Relaxed crystal structures

ScB2C2 (Pbam), relaxed in r2SCAN:
{"group": "Pbam", "cell": {"a": 5.266, "b": 10.171, "c": 3.446}, "sites": [["Sc", "4g", 0.1384, 0.1484, 0], ["C", "4h", 0.3926, 0.0447, 0.5], ["C", "4h", 0.2974, 0.3091, 0.5], ["B", "4h", 0.3561, 0.4646, 0.5], ["B", "4h", 0.4869, 0.1888, 0.5]]}

LuB2C2 (Pbam), relaxed in r2SCAN:
{"group": "Pbam", "cell": {"a": 5.319, "b": 10.267, "c": 3.636}, "sites": [["Lu", "4g", 0.1379, 0.1482, 0], ["B", "4h", 0.0135, 0.6884, 0.5], ["B", "4h", 0.1443, 0.9648, 0.5], ["C", "4h", 0.1065, 0.5443, 0.5], ["C", "4h", 0.2037, 0.8093, 0.5]]}

LuB2C2 (Pbam), relaxed in PBEsol:
{"group": "Pbam", "cell": {"a": 5.309, "b": 10.25, "c": 3.576}, "sites": [["Lu", "4g", 0.1375, 0.1487, 0], ["B", "4h", 0.0131, 0.6885, 0.5], ["B", "4h", 0.1443, 0.9645, 0.5], ["C", "4h", 0.1065, 0.5442, 0.5], ["C", "4h", 0.2036, 0.8093, 0.5]]}
